Relaxed structures from a DFT study of AlH3(N(CH3)3) adsorbed on Al-terminated θ-CuAl2(001) precovered with 15.7 Al per nm²

They can include metastable forms and reference structures, such as a clean host or a free molecule. Learned potentials proposed many of the starting structures, and made any amorphous part.

A slab (Al88C3Cu24H12N), relaxed in rev-vdW-DF2 with the first 48 atoms held:
128
Lattice="12.0884 0 0 0 12.0884 0 0 0 27.5" pbc="T T F"
Al 3.979 0.957 6
Al 10.023 0.957 6
Al 0.957 2.065 6
Al 7.001 2.065 6
Al 5.088 3.979 6
Al 11.132 3.979 6
Al 2.065 5.088 6
Al 8.11 5.088 6
Al 3.979 7.001 6
Al 10.023 7.001 6
Al 0.957 8.11 6
Al 7.001 8.11 6
Al 5.088 10.023 6
Al 11.132 10.023 6
Al 2.065 11.132 6
Al 8.11 11.132 6
Cu 0 0 7.218
Cu 6.044 0 7.218
Cu 3.022 3.022 7.218
Cu 9.066 3.022 7.218
Cu 0 6.044 7.218
Cu 6.044 6.044 7.218
Cu 3.022 9.066 7.218
Cu 9.066 9.066 7.218
Al 2.065 0.957 8.435
Al 8.11 0.957 8.435
Al 5.088 2.065 8.435
Al 11.132 2.065 8.435
Al 0.957 3.979 8.435
Al 7.001 3.979 8.435
Al 3.979 5.088 8.435
Al 10.023 5.088 8.435
Al 2.065 7.001 8.435
Al 8.11 7.001 8.435
Al 5.088 8.11 8.435
Al 11.132 8.11 8.435
Al 0.957 10.023 8.435
Al 7.001 10.023 8.435
Al 3.979 11.132 8.435
Al 10.023 11.132 8.435
Cu 0 0 9.653
Cu 6.044 0 9.653
Cu 3.022 3.022 9.653
Cu 9.066 3.022 9.653
Cu 0 6.044 9.653
Cu 6.044 6.044 9.653
Cu 3.022 9.066 9.653
Cu 9.066 9.066 9.653
Al 3.938 0.926 10.795
Al 9.985 0.922 10.806
Al 0.966 2.056 10.822
Al 7.01 2.074 10.804
Al 11.168 3.924 10.786
Al 5.052 4.037 10.825
Al 8.113 5.113 10.753
Al 10.025 7.007 10.778
Al 0.986 8.085 10.84
Al 6.968 8.152 10.822
Al 11.132 10.011 10.816
Al 2.05 11.106 10.829
Al 2.095 5.085 10.86
Al 3.969 7.021 10.895
Al 5.083 10.019 10.862
Al 8.091 11.127 10.895
Cu 12.057 0.002 12.015
Cu 2.992 2.975 12.128
Cu 9.076 2.975 12.12
Cu 0.028 5.98 12.105
Cu 6.008 6.109 12.15
Cu 6.046 0.039 12.155
Cu 2.97 9.065 12.177
Cu 9.069 9.11 12.167
Al 5.159 2.211 12.928
Al 7.036 4.019 13.027
Al 9.971 5.104 12.968
Al 11.228 8.092 13.031
Al 8.094 7.023 13.092
Al 3.927 11.152 13.129
Al 1.885 0.916 13.204
Al 11.138 1.993 13.164
Al 0.828 10.111 13.171
Al 8.137 0.911 13.347
Al 0.994 3.894 13.289
Al 3.933 5.061 13.269
Al 2.082 6.949 13.251
Al 10.164 11.203 13.307
Al 5.034 8.176 13.364
Al 6.973 10.106 13.353
Al 11.893 5.935 14.681
Al 9.24 8.978 14.675
Al 5.776 0.426 14.807
Al 3.22 2.71 14.777
Al 9.063 3.155 14.77
Al 6.163 5.929 14.769
Al 2.691 9.195 14.876
Al 9.041 5.805 15.329
Al 6.003 3.195 15.371
Al 10.106 0.722 15.509
Al 0.515 1.942 15.466
Al 11.982 8.575 15.604
Al 5.119 10.083 15.642
Al 0.393 11.281 15.642
Al 3.032 12.066 15.567
Al 7.712 10.97 15.914
Al 7.064 8.201 16.02
Al 1.401 4.283 16.138
Al 1.925 6.893 16.138
Al 4.043 4.867 16.154
Al 4.481 7.521 16.153
Al 7.709 1.516 16.496
Al 10.195 10.373 16.727
H 11.31 7.644 17.063
Al 9.595 7.587 17.217
H 7.837 7.923 17.539
H 10.462 4.752 17.97
H 9.799 9.211 17.989
H 8.094 5.135 18.307
H 11.664 5.891 18.637
C 10.698 5.403 18.823
N 9.635 6.434 18.964
C 8.334 5.751 19.185
H 7.542 6.498 19.321
H 10.756 4.797 19.743
H 10.909 7.806 19.952
H 8.398 5.107 20.079
C 9.946 7.307 20.122
H 9.162 8.069 20.227
H 10.003 6.706 21.045

A slab (Al88C3Cu24H12N), relaxed in rev-vdW-DF2 with the first 48 atoms held:
128
Lattice="12.0884 0 0 0 12.0884 0 0 0 27.5" pbc="T T F"
Al 3.979 0.957 6
Al 10.023 0.957 6
Al 0.957 2.065 6
Al 7.001 2.065 6
Al 5.088 3.979 6
Al 11.132 3.979 6
Al 2.065 5.088 6
Al 8.11 5.088 6
Al 3.979 7.001 6
Al 10.023 7.001 6
Al 0.957 8.11 6
Al 7.001 8.11 6
Al 5.088 10.023 6
Al 11.132 10.023 6
Al 2.065 11.132 6
Al 8.11 11.132 6
Cu 0 0 7.218
Cu 6.044 0 7.218
Cu 3.022 3.022 7.218
Cu 9.066 3.022 7.218
Cu 0 6.044 7.218
Cu 6.044 6.044 7.218
Cu 3.022 9.066 7.218
Cu 9.066 9.066 7.218
Al 2.065 0.957 8.435
Al 8.11 0.957 8.435
Al 5.088 2.065 8.435
Al 11.132 2.065 8.435
Al 0.957 3.979 8.435
Al 7.001 3.979 8.435
Al 3.979 5.088 8.435
Al 10.023 5.088 8.435
Al 2.065 7.001 8.435
Al 8.11 7.001 8.435
Al 5.088 8.11 8.435
Al 11.132 8.11 8.435
Al 0.957 10.023 8.435
Al 7.001 10.023 8.435
Al 3.979 11.132 8.435
Al 10.023 11.132 8.435
Cu 0 0 9.653
Cu 6.044 0 9.653
Cu 3.022 3.022 9.653
Cu 9.066 3.022 9.653
Cu 0 6.044 9.653
Cu 6.044 6.044 9.653
Cu 3.022 9.066 9.653
Cu 9.066 9.066 9.653
Al 3.951 0.949 10.795
Al 9.983 0.927 10.799
Al 0.975 2.064 10.836
Al 6.999 2.072 10.804
Al 11.17 3.939 10.795
Al 5.04 4.031 10.835
Al 8.107 5.106 10.762
Al 10.019 7 10.781
Al 1.014 8.081 10.84
Al 6.966 8.15 10.808
Al 11.147 10.025 10.801
Al 2.062 11.136 10.813
Al 2.087 5.094 10.864
Al 3.961 7.018 10.882
Al 5.088 10.023 10.869
Al 8.098 11.119 10.885
Cu 12.058 0.038 12.015
Cu 2.98 2.996 12.138
Cu 9.069 3.007 12.113
Cu 0.021 6.021 12.122
Cu 5.996 6.089 12.126
Cu 6.084 0.018 12.17
Cu 2.982 9.083 12.18
Cu 9.073 9.098 12.151
Al 11.278 8.19 12.938
Al 5.124 2.175 12.958
Al 7.001 3.984 13.001
Al 10 5.1 13.026
Al 8.112 6.992 13.036
Al 11.152 2.079 13.095
Al 3.904 11.231 13.07
Al 0.889 10.227 13.196
Al 10.118 11.198 13.233
Al 1.822 0.975 13.322
Al 8.169 0.972 13.303
Al 1.008 4.016 13.32
Al 3.916 5.088 13.294
Al 2.075 6.968 13.322
Al 5.086 8.151 13.318
Al 7.055 10.06 13.37
Al 6.189 5.875 14.74
Al 9.352 8.877 14.713
Al 5.912 0.351 14.786
Al 3.188 2.772 14.802
Al 9.004 3.239 14.821
Al 11.838 6.139 14.766
Al 2.834 9.219 14.801
Al 10.09 0.767 15.402
Al 0.344 2.245 15.441
Al 6.005 3.15 15.365
Al 9.075 5.964 15.391
Al 0.066 8.853 15.4
Al 5.284 9.967 15.581
Al 0.642 11.608 15.635
Al 3.284 12.07 15.576
Al 7.849 10.885 15.937
Al 1.45 4.482 16.132
Al 4.508 7.47 16.108
Al 7.212 8.04 16.053
Al 4.121 4.843 16.242
Al 1.844 7.111 16.312
Al 7.727 1.488 16.501
Al 10.462 10.523 16.557
H 7.647 8.077 17.732
H 9.856 6.737 18.11
H 10.12 10.149 18.209
Al 8.424 9.545 18.308
H 11.147 7.921 18.465
C 10.361 7.297 18.912
H 7.843 6.701 19.446
H 7.618 10.296 19.469
H 10.823 6.583 19.616
N 9.377 8.154 19.615
C 8.328 7.302 20.226
H 10.848 9.542 20.24
H 7.576 7.94 20.709
C 10.063 8.917 20.685
H 8.777 6.629 20.976
H 9.336 9.56 21.196
H 10.519 8.222 21.41

A slab (Al88C3Cu24H12N), relaxed in rev-vdW-DF2 with the first 48 atoms held:
128
Lattice="12.0884 0 0 0 12.0884 0 0 0 27.5" pbc="T T F"
Al 3.979 0.957 6
Al 10.023 0.957 6
Al 0.957 2.065 6
Al 7.001 2.065 6
Al 5.088 3.979 6
Al 11.132 3.979 6
Al 2.065 5.088 6
Al 8.11 5.088 6
Al 3.979 7.001 6
Al 10.023 7.001 6
Al 0.957 8.11 6
Al 7.001 8.11 6
Al 5.088 10.023 6
Al 11.132 10.023 6
Al 2.065 11.132 6
Al 8.11 11.132 6
Cu 0 0 7.218
Cu 6.044 0 7.218
Cu 3.022 3.022 7.218
Cu 9.066 3.022 7.218
Cu 0 6.044 7.218
Cu 6.044 6.044 7.218
Cu 3.022 9.066 7.218
Cu 9.066 9.066 7.218
Al 2.065 0.957 8.435
Al 8.11 0.957 8.435
Al 5.088 2.065 8.435
Al 11.132 2.065 8.435
Al 0.957 3.979 8.435
Al 7.001 3.979 8.435
Al 3.979 5.088 8.435
Al 10.023 5.088 8.435
Al 2.065 7.001 8.435
Al 8.11 7.001 8.435
Al 5.088 8.11 8.435
Al 11.132 8.11 8.435
Al 0.957 10.023 8.435
Al 7.001 10.023 8.435
Al 3.979 11.132 8.435
Al 10.023 11.132 8.435
Cu 0 0 9.653
Cu 6.044 0 9.653
Cu 3.022 3.022 9.653
Cu 9.066 3.022 9.653
Cu 0 6.044 9.653
Cu 6.044 6.044 9.653
Cu 3.022 9.066 9.653
Cu 9.066 9.066 9.653
Al 3.95 0.949 10.795
Al 9.983 0.929 10.799
Al 0.974 2.065 10.835
Al 6.998 2.073 10.804
Al 11.169 3.941 10.796
Al 5.039 4.032 10.834
Al 8.108 5.107 10.762
Al 10.02 7.001 10.782
Al 1.013 8.081 10.84
Al 6.966 8.15 10.809
Al 11.146 10.025 10.802
Al 2.062 11.136 10.813
Al 2.086 5.095 10.864
Al 3.961 7.018 10.882
Al 5.088 10.023 10.868
Al 8.098 11.12 10.884
Cu 12.058 0.039 12.016
Cu 2.979 2.998 12.138
Cu 9.068 3.009 12.114
Cu 0.021 6.022 12.123
Cu 5.996 6.091 12.126
Cu 6.083 0.021 12.169
Cu 2.981 9.083 12.18
Cu 9.073 9.099 12.151
Al 11.277 8.191 12.94
Al 5.123 2.177 12.957
Al 6.999 3.986 13
Al 10.001 5.099 13.03
Al 8.113 6.992 13.036
Al 11.151 2.08 13.096
Al 3.904 11.231 13.071
Al 0.888 10.226 13.196
Al 10.117 11.199 13.234
Al 1.823 0.976 13.322
Al 8.168 0.974 13.302
Al 1.007 4.018 13.32
Al 3.916 5.09 13.294
Al 2.074 6.968 13.323
Al 5.084 8.151 13.318
Al 7.052 10.061 13.366
Al 6.192 5.879 14.741
Al 9.349 8.879 14.713
Al 5.909 0.356 14.785
Al 3.188 2.774 14.802
Al 8.998 3.243 14.822
Al 11.839 6.14 14.769
Al 2.833 9.221 14.802
Al 10.089 0.775 15.401
Al 0.347 2.247 15.441
Al 6.005 3.153 15.364
Al 9.076 5.969 15.396
Al 0.064 8.855 15.404
Al 5.284 9.97 15.577
Al 0.641 11.609 15.633
Al 3.282 12.072 15.576
Al 7.848 10.891 15.926
Al 1.451 4.484 16.133
Al 4.509 7.473 16.11
Al 7.212 8.045 16.063
Al 4.121 4.846 16.241
Al 1.844 7.113 16.314
Al 7.726 1.49 16.503
Al 10.459 10.53 16.553
H 7.647 8.097 17.743
H 9.82 6.763 18.163
H 10.109 10.172 18.207
Al 8.409 9.578 18.309
H 11.121 7.941 18.499
C 10.329 7.331 18.956
H 7.804 6.767 19.5
H 7.598 10.343 19.457
N 9.352 8.208 19.644
H 10.785 6.625 19.672
H 10.833 9.597 20.245
C 8.296 7.376 20.27
H 7.551 8.03 20.743
C 10.043 8.986 20.7
H 8.739 6.712 21.031
H 9.32 9.645 21.197
H 10.492 8.302 21.44

A slab (Al88C3Cu24H12N), relaxed in rev-vdW-DF2 with the first 48 atoms held:
128
Lattice="12.0884 0 0 0 12.0884 0 0 0 27.5" pbc="T T F"
Al 3.979 0.957 6
Al 10.023 0.957 6
Al 0.957 2.065 6
Al 7.001 2.065 6
Al 5.088 3.979 6
Al 11.132 3.979 6
Al 2.065 5.088 6
Al 8.11 5.088 6
Al 3.979 7.001 6
Al 10.023 7.001 6
Al 0.957 8.11 6
Al 7.001 8.11 6
Al 5.088 10.023 6
Al 11.132 10.023 6
Al 2.065 11.132 6
Al 8.11 11.132 6
Cu 0 0 7.218
Cu 6.044 0 7.218
Cu 3.022 3.022 7.218
Cu 9.066 3.022 7.218
Cu 0 6.044 7.218
Cu 6.044 6.044 7.218
Cu 3.022 9.066 7.218
Cu 9.066 9.066 7.218
Al 2.065 0.957 8.435
Al 8.11 0.957 8.435
Al 5.088 2.065 8.435
Al 11.132 2.065 8.435
Al 0.957 3.979 8.435
Al 7.001 3.979 8.435
Al 3.979 5.088 8.435
Al 10.023 5.088 8.435
Al 2.065 7.001 8.435
Al 8.11 7.001 8.435
Al 5.088 8.11 8.435
Al 11.132 8.11 8.435
Al 0.957 10.023 8.435
Al 7.001 10.023 8.435
Al 3.979 11.132 8.435
Al 10.023 11.132 8.435
Cu 0 0 9.653
Cu 6.044 0 9.653
Cu 3.022 3.022 9.653
Cu 9.066 3.022 9.653
Cu 0 6.044 9.653
Cu 6.044 6.044 9.653
Cu 3.022 9.066 9.653
Cu 9.066 9.066 9.653
Al 3.947 0.948 10.783
Al 9.99 0.927 10.809
Al 0.957 2.061 10.842
Al 7.011 2.062 10.806
Al 11.164 3.937 10.794
Al 5.049 4.024 10.812
Al 2.084 5.094 10.845
Al 8.111 5.107 10.765
Al 10.016 6.991 10.771
Al 0.997 8.084 10.841
Al 6.972 8.148 10.819
Al 11.119 10.032 10.811
Al 2.066 11.136 10.806
Al 3.973 7.018 10.88
Al 5.099 10.027 10.851
Al 8.102 11.129 10.866
Cu 6.082 0.034 12.142
Cu 12.049 0 12.069
Cu 2.971 3.007 12.132
Cu 9.06 3.002 12.112
Cu 0.033 5.998 12.126
Cu 6.019 6.094 12.144
Cu 3.01 9.072 12.169
Cu 9.068 9.12 12.158
Al 5.105 2.177 12.945
Al 6.991 3.979 12.992
Al 10.008 5.074 13.04
Al 8.152 6.988 13.034
Al 11.204 8.114 12.966
Al 11.105 2.042 13.14
Al 0.868 10.054 13.052
Al 3.937 11.216 13.075
Al 3.89 5.142 13.178
Al 8.223 0.927 13.281
Al 1.887 0.963 13.254
Al 0.968 3.97 13.311
Al 2.059 7.008 13.348
Al 5.112 8.176 13.298
Al 7.059 10.105 13.348
Al 10.157 11.144 13.403
Al 5.94 0.355 14.734
Al 3.161 2.792 14.799
Al 8.947 3.268 14.826
Al 6.217 5.892 14.761
Al 11.839 6.1 14.775
Al 9.303 8.872 14.756
Al 2.737 9.359 14.84
Al 5.968 3.153 15.327
Al 0.385 2.184 15.436
Al 9.095 6.006 15.421
Al 12.087 8.829 15.41
Al 0.537 11.568 15.36
Al 10.074 0.855 15.481
Al 5.274 10.021 15.538
Al 3.239 0.041 15.561
Al 4.435 7.545 15.893
Al 7.837 10.883 16.023
Al 3.971 4.941 16.143
Al 7.154 8.111 16.148
Al 1.354 4.447 16.153
Al 1.834 7.101 16.249
Al 7.675 1.493 16.507
Al 10.437 10.541 16.586
H 4.53 4.975 17.754
Al 5.907 6.24 17.802
H 7.21 7.605 17.772
H 6.95 5.131 18.297
H 4.069 8.635 18.749
H 5.775 9.061 19.07
H 3.219 6.463 19.35
C 4.902 8.518 19.456
N 5.233 7.076 19.595
C 4.032 6.349 20.08
H 4.266 5.282 20.189
H 7.22 7.462 20.217
H 4.613 8.93 20.438
C 6.334 6.927 20.582
H 6.583 5.865 20.693
H 3.714 6.76 21.054
H 6.025 7.345 21.554

A slab (Al88C3Cu24H12N), relaxed in rev-vdW-DF2 with the first 48 atoms held:
128
Lattice="12.0884 0 0 0 12.0884 0 0 0 27.5" pbc="T T F"
Al 3.979 0.957 6
Al 10.023 0.957 6
Al 0.957 2.065 6
Al 7.001 2.065 6
Al 5.088 3.979 6
Al 11.132 3.979 6
Al 2.065 5.088 6
Al 8.11 5.088 6
Al 3.979 7.001 6
Al 10.023 7.001 6
Al 0.957 8.11 6
Al 7.001 8.11 6
Al 5.088 10.023 6
Al 11.132 10.023 6
Al 2.065 11.132 6
Al 8.11 11.132 6
Cu 0 0 7.218
Cu 6.044 0 7.218
Cu 3.022 3.022 7.218
Cu 9.066 3.022 7.218
Cu 0 6.044 7.218
Cu 6.044 6.044 7.218
Cu 3.022 9.066 7.218
Cu 9.066 9.066 7.218
Al 2.065 0.957 8.435
Al 8.11 0.957 8.435
Al 5.088 2.065 8.435
Al 11.132 2.065 8.435
Al 0.957 3.979 8.435
Al 7.001 3.979 8.435
Al 3.979 5.088 8.435
Al 10.023 5.088 8.435
Al 2.065 7.001 8.435
Al 8.11 7.001 8.435
Al 5.088 8.11 8.435
Al 11.132 8.11 8.435
Al 0.957 10.023 8.435
Al 7.001 10.023 8.435
Al 3.979 11.132 8.435
Al 10.023 11.132 8.435
Cu 0 0 9.653
Cu 6.044 0 9.653
Cu 3.022 3.022 9.653
Cu 9.066 3.022 9.653
Cu 0 6.044 9.653
Cu 6.044 6.044 9.653
Cu 3.022 9.066 9.653
Cu 9.066 9.066 9.653
Al 3.962 0.942 10.774
Al 10.015 0.946 10.824
Al 0.943 2.06 10.843
Al 7.012 2.064 10.803
Al 11.155 3.944 10.803
Al 5.051 4.024 10.828
Al 2.079 5.093 10.841
Al 8.11 5.111 10.763
Al 10.007 6.991 10.76
Al 1 8.049 10.842
Al 6.977 8.146 10.825
Al 5.097 10.023 10.842
Al 11.134 10.014 10.811
Al 2.075 11.129 10.792
Al 8.117 11.162 10.827
Al 3.965 7.006 10.869
Cu 6.055 0.038 12.122
Cu 3.005 3.028 12.112
Cu 9.062 2.987 12.145
Cu 0.018 5.986 12.143
Cu 6.004 6.105 12.131
Cu 3.048 9.047 12.149
Cu 9.068 9.108 12.123
Cu 12.042 12.054 12.151
Al 5.151 2.163 12.942
Al 6.985 4.015 13.003
Al 9.945 5.148 12.989
Al 11.152 8.084 12.991
Al 0.926 9.912 12.98
Al 2.076 0.903 13.081
Al 0.94 3.931 13.226
Al 8.073 7.068 13.152
Al 7.01 10.065 13.168
Al 4.032 11.133 13.161
Al 11.058 2.001 13.267
Al 3.894 5.122 13.254
Al 2.047 7.014 13.341
Al 5.076 8.139 13.326
Al 9.903 11.242 13.258
Al 7.99 1.008 13.413
Al 6.16 5.939 14.734
Al 3.263 2.817 14.763
Al 8.956 3.273 14.8
Al 11.855 6.093 14.804
Al 9.286 8.938 14.752
Al 0.159 11.672 14.822
Al 2.886 9.286 14.854
Al 5.61 0.48 15.021
Al 0.749 2.13 15.264
Al 5.95 3.27 15.365
Al 9.13 5.948 15.419
Al 0.04 8.879 15.376
Al 5.564 9.922 15.433
Al 8.037 11.225 15.544
Al 2.916 12.059 15.525
Al 10.194 1.093 15.87
Al 1.445 4.524 16.196
Al 4.067 4.98 16.19
Al 1.916 7.177 16.216
Al 4.628 7.598 16.251
Al 7.396 7.813 16.268
Al 7.596 1.586 16.503
Al 10.453 10.559 16.589
H 10.703 1.724 17.413
Al 0.102 2.611 17.815
H 0.898 4.228 17.813
H 9.409 4.016 17.967
H 10.652 5.288 18.185
C 10.069 4.509 18.696
H 1.001 1.688 18.761
H 9.517 1.981 19.247
N 10.991 3.507 19.285
H 9.451 4.976 19.483
H 0.347 4.972 19.795
C 10.205 2.446 19.965
C 11.87 4.168 20.281
H 10.89 1.683 20.357
H 0.484 3.431 20.691
H 9.625 2.885 20.795
H 11.257 4.59 21.096
